Relaxed structures: amorphous SiO2/HfO2 with an oxide layer of 50% Bi and 50% Ce

Each slab has the added oxide between SiO2 below and HfO2 above. Learned potentials melted, quenched and relaxed it. DFT then relaxed only its middle, for up to 12 steps.

A slab (Bi4Ce4Hf24O110Si24), relaxed in r2SCAN:
166
Lattice="10.5 0 0 0 10.5 0 0 0 30" pbc="T T F"
O 6.931 1.698 5.407
O 6.355 4.455 5.637
O 7.755 9.486 5.631
O 8.863 3.273 5.756
O 6.727 7.056 5.906
O 9.401 7.14 5.994
Si 7.271 3.165 6.051
Si 6.895 0.259 6.209
O 0.881 2.665 6.244
O 5.298 10.439 6.211
O 4.234 6.1 6.321
Si 8.002 7.991 6.293
Si 5.842 5.8 6.452
O 1.516 6.285 6.46
O 3.029 1.208 6.829
Si 10.006 3.238 6.893
O 3.01 3.944 6.851
Si 2.876 5.554 7.045
Si 10.464 6.344 7
Si 2.219 2.569 7.163
O 10.113 4.796 7.339
Si 4.367 0.51 7.414
O 7.133 3.147 7.664
O 7.339 0.576 7.768
O 8.03 8.326 7.878
O 6.109 5.636 8.039
O 9.803 2.257 8.212
O 5.075 1.674 8.317
O 10.271 7.116 8.424
O 4.183 9.731 8.377
Si 6.678 1.872 8.534
O 2.779 5.827 8.645
O 1.797 2.549 8.743
Si 8.895 7.682 9.083
Si 0.41 1.906 9.342
Si 6.4 6.385 9.437
O 5.715 7.86 9.365
O 0.278 0.298 9.532
O 7.99 6.511 9.699
Si 4.97 9.241 9.734
O 7.202 2.093 10.039
Si 2.158 5.939 10.179
O 9.321 8.705 10.199
O 5.917 10.494 10.166
O 1.134 4.765 10.627
O 5.889 5.531 10.702
O 1.464 7.319 10.697
Si 10.143 9.954 10.749
O 0.212 2.414 10.851
Si 6.23 1.296 11.067
O 3.404 5.832 11.154
O 4.275 8.955 11.181
O 5.101 2.376 11.483
O 9.001 0.125 11.691
Si 0.612 3.71 11.747
O 0.833 9.54 11.763
Si 4.803 5.793 11.868
Si 1.156 7.972 12.17
O 6.83 8.857 12.215
O 9.68 4.187 12.393
O 6.802 0.881 12.52
Si 5.209 8.651 12.524
Si 7.787 10.09 12.665
O 5.132 7.061 12.783
Si 5.474 3.156 12.866
O 1.702 3.281 12.879
O 4.736 4.584 12.915
O 10.298 7.387 12.86
O 7.07 3.533 13.006
O 2.313 8.008 13.28
Si 8.618 3.671 13.502
O 4.76 9.483 13.807
O 4.761 2.419 14.102
O 8.434 9.832 14.112
Bi 10.435 0.409 14.195
O 9.106 2.255 14.155
Hf 2.672 2.71 14.57
O 2.282 0.82 14.806
Bi 9.538 7.4 14.798
O 8.72 4.575 14.867
Ce 2.98 9.045 15.078
O 1.082 3.483 15.638
O 0.612 6.362 15.598
O 0.249 9.123 15.553
Bi 5.857 3.704 15.993
O 3.621 3.946 16.028
Hf 9.615 3.11 16.084
O 3.521 7.146 16.179
Bi 6.269 0.157 16.34
O 10.276 1.125 16.263
Ce 2.135 5.506 16.617
O 4.607 9.428 16.579
O 4.973 1.815 16.653
O 7.684 2.511 16.792
O 2.182 9.201 17.415
Hf 0.379 10.044 17.496
O 9.705 3.784 18.014
O 5.782 4.188 18.112
Hf 3.936 8.152 18.073
O 9.163 9.337 18.22
O 6.53 9.89 18.317
O 2.102 4.073 18.494
O 8.967 6.633 18.49
O 5.811 7.265 18.511
O 2.073 1.341 18.594
Ce 4.007 2.727 18.585
O 2.638 6.639 18.551
O 9.499 1.417 18.808
Hf 7.785 2.682 18.871
Hf 7.67 8.097 18.924
O 5.964 1.795 19.025
Hf 0.609 2.782 19.145
O 4.052 9.531 19.661
O 0.682 9.703 19.674
O 7.834 4.26 20.038
Ce 5.772 5.513 20.026
Hf 9.413 5.642 20.141
Hf 2.388 0.121 20.234
Hf 5.901 0.17 20.161
O 3.994 4.196 20.193
Hf 2.291 5.53 20.209
Hf 9.355 0.019 20.263
O 0.488 4.253 20.431
O 7.646 9.405 20.503
O 4.05 1.393 20.642
O 7.731 1.444 20.646
O 0.627 6.744 20.683
O 4.036 6.72 20.72
O 7.664 6.822 20.657
O 0.657 1.491 20.765
O 2.369 0.325 22.336
O 5.872 0.326 22.336
O 9.367 0.32 22.333
O 2.364 5.574 22.334
O 5.87 5.576 22.331
O 9.373 5.569 22.332
O 9.369 2.845 22.528
O 2.37 2.85 22.525
O 5.869 2.852 22.522
O 2.369 8.1 22.526
O 5.869 8.102 22.523
O 9.371 8.097 22.525
Hf 0.62 1.732 22.817
Hf 4.119 1.735 22.817
Hf 7.618 1.732 22.818
Hf 0.619 6.98 22.818
Hf 4.118 6.986 22.815
Hf 7.618 6.984 22.813
Hf 2.369 4.318 23.916
Hf 5.869 4.319 23.913
Hf 9.369 4.317 23.916
Hf 2.37 9.567 23.918
Hf 5.87 9.569 23.916
Hf 9.369 9.566 23.916
O 0.617 0.357 24.288
O 4.12 0.36 24.288
O 7.62 0.359 24.292
O 0.621 3.167 24.343
O 4.12 3.169 24.343
O 7.616 3.17 24.343
O 0.617 5.608 24.293
O 4.117 5.61 24.284
O 7.619 5.611 24.284
O 0.62 8.416 24.344
O 4.12 8.418 24.344
O 7.618 8.418 24.34

A slab (Bi4Ce4Hf24O110Si24), relaxed in r2SCAN:
166
Lattice="10.5 0 0 0 10.5 0 0 0 30" pbc="T T F"
O 0.493 5.216 5.29
O 2.573 7.153 5.478
O 10.473 7.84 5.733
O 10.097 2.412 5.894
Si 1.056 6.641 5.916
O 5.292 7.533 5.998
O 3.752 9.564 6.03
O 7.954 8.522 6.143
Si 0.107 3.94 6.282
Si 3.743 7.962 6.33
O 7.368 5.939 6.358
O 5.491 1.182 6.496
Si 6.806 7.455 6.613
O 10.063 10.273 6.62
Si 9.496 8.738 6.685
O 2.925 1.389 6.769
Si 4.159 0.345 6.922
O 8.011 1.134 7.03
Si 9.605 1.288 7.002
O 1.523 3.655 6.986
O 6.892 3.44 7.15
O 9.396 4.462 7.22
Si 6.64 1.864 7.427
Si 7.82 4.749 7.383
O 1.114 6.364 7.508
Si 2.595 2.684 7.66
O 3.295 7.754 7.894
O 3.906 3.559 7.979
O 6.683 7.696 8.225
O 9.544 8.254 8.246
O 5.128 5.672 8.447
O 10.08 1.79 8.496
O 4.412 10.347 8.459
Si 2.109 6.927 8.64
O 7.615 5.301 8.902
O 6.284 1.548 8.993
O 2.072 2.208 9.096
Si 4.027 4.717 9.1
Si 6.416 6.373 9.11
O 2.697 5.601 9.369
Si 5.293 0.467 9.638
O 1.249 7.831 9.645
Si 0.572 2.123 9.739
Si 10.115 7.735 9.683
O 9.759 6.203 10.179
O 0.021 3.529 10.382
O 4.623 4.143 10.43
O 6.344 6.747 10.679
O 9.533 8.837 10.67
O 0.766 0.899 10.763
O 5.155 10.429 11.058
Si 10.029 4.914 11.157
O 4.947 2.231 11.93
Si 4.561 3.796 12.001
O 8.671 4.505 12.075
O 8.469 0.135 12.241
Si 1.429 0.521 12.234
Si 9.447 9.329 12.202
O 3.031 0.188 12.287
O 0.624 5.288 12.252
O 3.114 4.045 12.595
Si 4.573 0.836 12.705
O 0.458 9.772 12.703
O 5.594 4.756 12.788
Ce 6.845 6.491 12.787
O 1.199 1.902 13.031
O 8.738 8.1 13.009
O 6.027 0.251 13.335
Hf 1.346 3.794 13.386
Si 7.582 0.688 13.501
O 7.76 2.332 13.521
Si 8.559 3.756 13.593
O 4.071 1.467 14.183
O 9.97 3.677 14.35
O 7.634 4.803 14.44
O 6.11 7.366 14.547
O 8.22 0.03 14.851
O 2.037 3.717 15.257
O 1.417 0.663 15.438
Bi 8.291 8.471 15.357
Hf 2.874 1.946 15.608
Bi 6.111 3.871 15.716
O 9.957 8.918 16.635
O 7.415 2.644 16.718
Bi 1.123 7.471 16.733
Bi 5.314 7.558 16.694
O 9.85 5.962 16.827
O 6.314 5.673 16.922
Ce 0.288 4.206 17.011
O 6.917 8.905 17.001
Ce 0.24 0.328 17.093
O 4.181 2.206 17.158
O 2.06 5.519 17.398
O 2.055 9.383 17.437
O 1.744 2.222 17.608
Si 3.171 2.263 18.45
O 8.741 0.423 18.535
O 8.934 3.777 18.596
Hf 7.521 2.162 18.665
Ce 7.594 5.68 18.91
O 6.006 7.574 18.927
O 0.857 7.467 18.98
O 8.643 7.572 18.956
O 6.245 0.509 19.061
O 6.301 3.794 19.091
O 3.344 7.451 19.09
O 0.755 0.224 19.191
O 0.809 4.2 19.154
Hf 7.442 9.253 19.153
O 3.419 3.619 19.34
O 3.38 0.936 19.395
Hf 2.203 5.673 19.468
Hf 2.172 9.227 19.466
O 8.652 2.17 20.515
Hf 4.956 0.384 20.605
Hf 9.921 0.559 20.616
Hf 9.981 3.803 20.567
Hf 5.008 4.082 20.62
O 8.952 5.633 20.626
Hf 4.772 7.457 20.566
Hf 9.984 7.483 20.566
O 8.844 9.309 20.692
O 3.707 5.676 20.823
O 3.701 9.26 20.791
O 6.197 5.754 20.956
O 6.202 9.191 20.959
O 0.687 2.2 21.122
O 5.694 2.212 21.115
O 0.938 5.87 21.081
O 0.894 9.072 21.086
O 4.923 0.466 22.721
O 10.174 0.463 22.716
O 4.924 3.97 22.723
O 10.175 3.965 22.713
O 4.923 7.466 22.723
O 10.172 7.464 22.713
O 2.204 0.463 22.92
O 7.453 0.462 22.907
O 2.205 3.961 22.917
O 7.454 3.963 22.908
O 2.204 7.464 22.918
O 7.45 7.46 22.915
Hf 1.091 2.212 23.202
Hf 6.339 2.212 23.198
Hf 1.091 5.712 23.198
Hf 6.336 5.71 23.206
Hf 1.09 9.212 23.201
Hf 6.338 9.213 23.201
Hf 3.678 0.463 24.308
Hf 8.924 0.46 24.299
Hf 3.676 3.962 24.309
Hf 8.927 3.96 24.298
Hf 3.676 7.463 24.31
Hf 8.927 7.459 24.299
O 2.531 2.213 24.734
O 4.974 2.216 24.675
O 7.78 2.21 24.722
O 10.222 2.215 24.673
O 2.53 5.713 24.729
O 4.973 5.713 24.685
O 7.781 5.708 24.727
O 10.222 5.71 24.67
O 2.532 9.213 24.733
O 4.975 9.215 24.679
O 7.782 9.213 24.722
O 10.223 9.209 24.673

A slab (Bi4Ce4Hf24O110Si24), relaxed in r2SCAN:
166
Lattice="10.5 0 0 0 10.5 0 0 0 30" pbc="T T F"
O 1.396 0.926 5.447
O 4.021 1.155 5.489
O 2.792 8.955 5.494
O 6.609 2.054 5.643
O 0.823 3.657 5.753
Si 2.76 0.124 5.907
O 9.337 1.757 5.894
O 4.261 6.503 5.944
O 4.731 3.863 6.017
Si 0.438 2.083 6.137
Si 5.057 2.26 6.175
O 1.676 6.366 6.342
Si 2.963 7.455 6.325
Si 7.914 2.068 6.648
O 9.622 5.495 6.554
Si 0.707 5.04 6.691
Si 5.08 5.308 6.742
O 6.716 5.609 6.755
Si 8.201 5.135 7.324
O 8.079 3.522 7.352
O 2.84 0.066 7.527
O 0.707 1.94 7.719
O 7.493 1.018 7.838
O 5.08 1.998 7.788
O 3.342 8.028 7.802
O 5.368 9.921 8.101
O 1.086 4.467 8.203
O 4.499 5.243 8.272
Si 3.788 9.513 8.295
Si 6.01 0.874 8.517
O 8.447 5.785 8.781
Si 0.792 3.009 8.922
O 2.14 2.86 9.832
Si 4.702 5.588 9.832
O 3.389 9.577 9.847
O 10.132 2.526 9.998
O 6.094 1.252 10.107
O 6.27 5.35 10.164
Si 7.784 5.894 10.215
O 4.097 7.035 10.221
O 7.75 7.461 10.587
O 3.88 4.59 10.756
Si 4.046 8.531 10.879
O 5.607 8.969 10.959
Si 3.029 3.281 11.109
O 8.769 5.133 11.211
Si 10.05 1.834 11.503
O 4.038 2.068 11.503
Si 5.613 1.643 11.635
O 9.018 0.553 11.696
Si 6.732 8.075 11.654
O 0.937 1.263 12.099
O 3.223 8.583 12.245
O 6.43 2.897 12.354
O 5.906 6.901 12.429
O 9.534 3.009 12.487
O 2.231 3.677 12.476
Si 9.224 4.578 12.649
O 5.73 0.466 12.697
O 7.601 8.943 12.675
Bi 2.071 6.981 12.951
Si 8.769 10.074 12.983
O 10.398 5.43 13.335
O 10.053 9.173 13.422
Bi 2.035 1.974 13.721
O 7.957 4.697 13.661
Si 6.67 3.701 13.752
Si 5.348 6.376 13.857
O 5.452 4.766 13.95
O 3.779 6.676 14.21
O 8.096 0.258 14.272
Ce 6.086 9.959 14.555
O 1.273 7.769 14.738
O 4.071 10.351 14.75
O 6.16 7.29 14.922
Si 10.432 8.716 14.977
O 0.529 2.869 15.117
O 6.883 2.868 15.101
Bi 0.309 5.079 15.511
O 9.291 7.796 15.726
O 0.213 10.106 15.761
O 5.956 0.958 16.407
Si 7.185 2.062 16.511
O 2.338 1.568 16.574
O 8.731 1.576 16.642
Ce 7.518 6.539 16.61
Hf 3.823 0.292 16.66
Hf 0.265 1.398 16.656
O 9.021 4.853 16.746
O 2.366 5.519 16.668
Ce 3.783 7.162 16.696
O 5.299 8.956 16.899
O 5.69 5.598 16.97
O 2.643 9.169 17.001
O 7.011 2.999 17.848
O 0.292 2.843 18.242
O 0.649 0.315 18.55
O 4.098 2.923 18.548
O 7.315 7.895 18.452
Ce 2.242 4.121 18.552
O 0.348 5.384 18.734
O 3.979 5.534 18.72
O 0.628 8.076 18.699
Bi 9.227 9.298 18.709
O 7.246 0.104 18.781
O 4.016 0.174 18.76
Hf 9.226 4.206 18.8
Hf 5.649 4.26 18.811
O 7.508 5.34 18.805
O 3.901 8.08 18.84
Hf 5.717 9.261 18.961
Hf 2.185 9.283 19.078
O 9.05 2.601 20.074
Hf 0.425 1.504 20.185
Hf 4.01 1.586 20.227
O 2.157 2.594 20.245
Hf 7.396 1.385 20.281
O 5.832 2.666 20.294
Hf 0.481 6.729 20.268
Hf 7.459 6.728 20.295
Hf 3.919 6.725 20.356
O 9.164 7.847 20.362
O 5.761 7.882 20.495
O 9.269 0.118 20.644
O 2.2 7.893 20.634
O 2.158 0.118 20.689
O 5.63 0.107 20.737
O 5.679 5.32 20.66
O 9.213 5.301 20.688
O 2.207 5.358 20.657
O 0.443 1.226 22.362
O 3.953 1.226 22.364
O 7.443 1.227 22.365
O 0.448 6.477 22.362
O 3.951 6.475 22.363
O 7.445 6.477 22.363
O 0.448 3.946 22.551
O 3.949 3.945 22.553
O 7.452 3.946 22.555
O 0.443 9.197 22.566
O 3.947 9.197 22.563
O 7.441 9.195 22.564
Hf 2.199 5.06 22.84
Hf 5.7 5.063 22.84
Hf 9.199 5.061 22.842
Hf 2.195 10.308 22.847
Hf 9.192 10.309 22.849
Hf 5.695 10.313 22.852
Hf 0.446 2.474 23.945
Hf 3.947 2.474 23.947
Hf 7.447 2.475 23.949
Hf 0.444 7.72 23.952
Hf 3.946 7.721 23.952
Hf 7.442 7.721 23.953
O 2.195 1.174 24.319
O 5.696 1.178 24.328
O 9.193 1.175 24.321
O 2.195 6.421 24.318
O 5.696 6.423 24.322
O 9.196 6.423 24.32
O 2.196 3.616 24.365
O 5.698 3.621 24.366
O 9.2 3.619 24.371
O 2.195 8.864 24.374
O 5.692 8.868 24.381
O 9.191 8.865 24.376

A slab (Bi4Ce4Hf24O110Si24), relaxed in r2SCAN:
166
Lattice="10.5 0 0 0 10.5 0 0 0 30" pbc="T T F"
O 1.267 0.123 5.43
O 0.49 7.967 5.535
O 6.557 0.323 5.625
O 2.345 2.781 5.602
O 3.813 0.568 5.742
O 9.202 10.196 5.671
O 9.549 5.747 5.923
O 5.148 8.707 6.031
Si 0.176 9.542 6.002
Si 2.338 1.19 6.06
O 1.743 5.409 6.087
O 7.135 4.186 6.248
O 4.388 4.452 6.315
Si 0.481 6.482 6.321
O 7.004 6.656 6.344
Si 5.132 10.328 6.287
Si 2.765 4.144 6.457
Si 8.097 5.47 6.624
Si 7.849 10.387 6.555
Si 6.256 7.944 6.962
Si 5.749 4.013 7.139
O 7.51 8.94 7.226
O 1.971 1.234 7.643
O 0.181 9.492 7.617
O 5.652 2.505 7.693
O 7.8 0.941 7.817
O 5.297 0.058 7.913
O 0.517 6.892 7.894
O 2.685 3.723 8.028
O 8.501 5.274 8.199
O 5.387 7.601 8.293
Si 6.307 1.23 8.464
O 5.978 4.854 8.529
Si 0.326 8.301 8.685
Si 2.272 2.344 8.773
Si 5.482 6.296 9.295
O 1.795 8.263 9.516
O 3.429 1.69 9.643
O 9.589 8.569 9.668
O 1.112 2.932 9.797
Si 8.11 5.106 9.803
O 6.211 1.329 10.049
O 4.001 6.455 9.99
O 8.218 3.452 10.13
O 6.805 6.102 10.247
O 8.937 0.696 10.263
Si 3.116 7.863 10.415
O 4.253 9.017 10.533
Bi 4.723 2.905 10.735
Si 9.085 9.652 10.774
O 9.143 5.75 10.866
Si 8.759 2.133 11.024
Si 0.996 3.233 11.42
O 7.65 9.146 11.367
O 10.188 2.323 11.77
Ce 5.655 10.033 11.769
O 2.584 7.623 11.942
O 2.489 3.039 12.036
O 0.491 4.642 12.112
O 10.044 9.512 12.071
O 4.608 1.326 12.195
O 7.649 1.947 12.213
Si 9.529 5.315 12.399
O 5.704 3.715 12.79
O 8.382 4.302 13.055
Si 7.162 3.196 13.179
O 9.576 6.554 13.448
Si 3.053 8.18 13.381
O 4.577 8.752 13.361
Ce 8.877 8.727 13.654
Ce 3.658 2.517 13.886
O 2.169 9.432 13.902
O 6.979 9.732 13.957
O 1.73 1.548 14.447
O 2.93 6.991 14.456
O 6.996 2.499 14.623
Si 1.464 0.027 14.854
O 3.656 4.443 14.934
O 10.365 10.058 14.857
O 4.484 0.936 14.985
O 1.247 5.112 15.446
Si 2.787 5.717 15.425
Bi 5.495 9.705 15.465
O 9.019 7.977 15.817
Si 6.735 2.364 16.217
Ce 10.069 6.029 16.271
O 1.681 10.326 16.473
O 0.968 7.543 16.627
O 6.747 0.76 16.651
Bi 10.262 2.261 16.815
O 8.041 3.183 16.806
Hf 10.335 9.247 16.81
O 5.523 3.217 16.859
O 3.245 6.107 16.947
O 9.307 0.497 17.307
Bi 3.469 3.424 17.425
O 8.811 5.714 18.143
O 0.912 5.653 18.37
O 8.953 8.756 18.417
O 3.579 8.957 18.362
O 1.196 1.666 18.466
Hf 2.243 7.173 18.457
O 6.412 8.865 18.518
Hf 7.674 0.063 18.599
O 3.954 1.652 18.564
O 9.619 3.071 18.644
O 6.346 5.537 18.649
O 1.03 9.025 18.626
Hf 7.599 3.869 18.809
Hf 2.502 0.112 18.871
O 6.951 1.916 18.982
Hf 7.609 7.183 18.997
O 3.61 4.41 19.218
O 3.769 7.067 19.915
O 9.149 0.293 20.044
Hf 4.901 8.838 20
Hf 5.246 1.692 20.126
Hf 10.495 1.936 20.113
Hf 10.28 5.374 20.065
Hf 4.979 5.458 20.135
Hf 10.203 8.89 20.178
O 3.842 0.048 20.409
O 8.61 4.292 20.412
O 9.01 7.188 20.4
O 6.372 0.009 20.485
O 5.991 3.625 20.517
O 1.058 7.187 20.5
O 1.175 0.15 20.588
O 6.275 7.224 20.594
O 0.914 3.695 20.651
O 5.142 1.921 22.246
O 10.396 1.915 22.241
O 5.139 5.415 22.231
O 10.387 5.419 22.245
O 5.142 8.91 22.24
O 10.389 8.909 22.247
O 2.42 1.913 22.44
O 7.668 1.917 22.434
O 2.413 5.414 22.433
O 7.666 5.417 22.444
O 2.417 8.913 22.434
O 7.668 8.918 22.447
Hf 1.304 0.163 22.726
Hf 6.555 0.167 22.73
Hf 1.303 3.664 22.724
Hf 6.552 3.667 22.725
Hf 1.299 7.164 22.728
Hf 6.554 7.166 22.725
Hf 3.888 1.914 23.829
Hf 9.139 1.917 23.823
Hf 3.89 5.414 23.816
Hf 9.137 5.416 23.832
Hf 3.888 8.911 23.822
Hf 9.14 8.915 23.834
O 5.181 0.164 24.198
O 10.433 0.166 24.197
O 5.182 3.671 24.197
O 10.432 3.667 24.197
O 2.741 7.164 24.249
O 5.181 7.161 24.193
O 10.431 7.166 24.206
O 2.742 0.162 24.253
O 7.993 0.173 24.258
O 2.741 3.665 24.25
O 7.99 3.664 24.254
O 7.99 7.167 24.259

A slab (Bi4Ce4Hf24O110Si24), relaxed in r2SCAN:
166
Lattice="10.5 0 0 0 10.5 0 0 0 30" pbc="T T F"
O 7.506 3.908 5.29
O 5.923 6.235 5.48
O 10.264 2.8 5.568
Si 8.931 3.667 6.077
O 4.933 3.802 6.124
Si 6.281 4.722 6.052
O 3.517 6.931 6.109
O 5.306 8.948 6.122
O 1.143 0.468 6.198
O 2.437 2.69 6.205
Si 5.055 7.336 6.346
O 4.754 1.205 6.416
O 9.44 5.187 6.387
Si 0.943 2.064 6.483
O 1.452 8.335 6.604
Si 3.985 2.627 6.753
O 1.377 5.684 6.929
Si 2.263 7.018 7.112
Si 4.836 10.209 7.081
Si 1.723 9.815 7.183
O 8.547 2.899 7.46
O 6.855 5.044 7.541
O 3.308 9.922 7.508
Si 10.419 5.594 7.608
O 5.298 7.05 7.933
O 0.447 2.175 8.053
O 3.798 2.827 8.357
O 10.167 6.987 8.384
O 5.816 10.239 8.386
Si 6.586 6.3 8.525
Si 9.658 3 8.638
O 7.691 7.498 8.59
O 1.031 9.946 8.605
O 2.628 7.058 8.693
O 10.247 4.505 8.79
Si 9.062 7.524 9.424
Si 5.753 0.411 9.874
Si 3.677 2.483 9.925
O 9.516 8.968 9.926
O 6.732 1.633 10.027
O 6.407 5.728 10.02
O 9.335 2.396 10.088
Si 0.534 9.53 10.065
O 4.245 0.994 10.164
Si 2.759 7.398 10.257
O 2.188 2.422 10.566
O 8.779 6.629 10.745
O 4.15 8.106 10.68
O 1.525 8.385 10.676
O 4.371 3.703 10.81
O 0.327 0.294 11.046
O 2.811 5.949 10.956
O 6.02 9.811 11.063
Si 7.315 6.197 11.291
Si 9.853 1.549 11.4
Si 5.259 8.563 11.747
Si 3.642 4.833 11.774
Bi 7.028 2.698 11.945
O 6.473 7.449 11.988
Si 1.856 2.589 12.154
O 8.56 1.195 12.275
O 0.262 2.562 12.286
O 7.439 5.027 12.355
O 2.429 4.055 12.582
O 4.565 5.385 12.952
O 2.594 1.546 13.143
O 4.619 8.867 13.205
Bi 8.225 9.083 13.764
O 8.765 7.062 13.851
O 6.378 2.623 13.988
Ce 6.558 5.896 14.319
O 1.413 6.545 14.277
O 5.684 0.213 14.732
Si 2.647 1.71 14.786
Si 5.091 9.209 14.759
Ce 2.85 5.151 14.855
O 6.465 8.311 14.947
Si 5.704 1.787 15.191
O 4.131 2.229 15.233
O 1.732 2.973 15.257
Hf 10.303 7.128 15.284
O 9.623 9.211 15.264
O 2.135 0.353 15.452
O 7.541 4.737 15.612
O 4.929 6.11 15.659
O 4.048 8.896 15.957
O 10.313 5.484 16.437
O 6.419 1.949 16.627
O 8.496 7.277 16.654
O 2.578 5.232 16.763
O 1.042 7.821 16.868
Hf 1.989 9.69 17.115
Bi 0.718 2.307 17.228
Hf 8.379 5.356 17.302
Ce 5.068 7.421 17.547
Ce 8.791 9.17 17.634
O 0.189 10.23 17.666
O 2.33 1.178 18.034
O 8.734 3.463 18.048
Hf 1.238 6.022 18.049
O 6.306 9.157 18.179
O 6.618 5.984 18.282
Hf 7.19 2.191 18.474
O 1.006 4.018 18.487
O 3.266 6.719 18.607
O 8.42 0.596 18.652
O 9.621 5.715 18.951
O 2.804 9.419 18.957
O 6.172 3.677 19.495
O 5.856 1.15 19.648
O 8.931 8.377 19.644
O 0.977 7.219 19.806
O 0.423 1.915 19.855
Hf 9.928 3.727 19.874
Hf 2.299 0.731 20.074
O 5.378 7.62 20.061
Hf 5.957 9.664 20.146
Hf 6.075 5.689 20.281
O 3.426 2.279 20.446
Hf 9.38 0.637 20.52
O 8.432 2.429 20.453
Bi 2.942 7.783 20.492
Hf 9.674 6.801 20.625
Hf 5.203 2.64 20.919
O 7.898 5.412 20.985
O 4.147 10.096 21.027
O 0.703 10.209 21.034
O 4.514 4.72 21.077
O 0.34 4.984 21.094
O 7.636 10.139 21.119
O 2.432 1.086 22.696
O 5.933 1.09 22.696
O 9.433 1.085 22.697
O 2.431 6.334 22.68
O 5.929 6.338 22.679
O 9.435 6.334 22.683
O 2.432 3.804 22.881
O 5.934 3.809 22.883
O 9.436 3.804 22.878
O 2.431 9.059 22.887
O 5.934 9.063 22.89
O 9.432 9.059 22.887
Hf 0.684 4.921 23.162
Hf 4.182 4.92 23.161
Hf 7.686 4.92 23.159
Hf 0.682 10.173 23.179
Hf 4.182 10.173 23.178
Hf 7.684 10.174 23.18
Hf 2.433 2.336 24.278
Hf 5.934 2.338 24.278
Hf 9.435 2.338 24.277
Hf 2.431 7.58 24.269
Hf 5.932 7.581 24.269
Hf 9.432 7.582 24.27
O 0.686 6.285 24.639
O 4.181 6.283 24.637
O 7.681 6.286 24.633
O 0.686 1.039 24.655
O 4.184 1.039 24.654
O 7.684 1.041 24.655
O 0.683 3.483 24.696
O 4.182 3.482 24.694
O 7.686 3.483 24.693
O 0.68 8.726 24.7
O 4.181 8.725 24.698
O 7.683 8.726 24.702
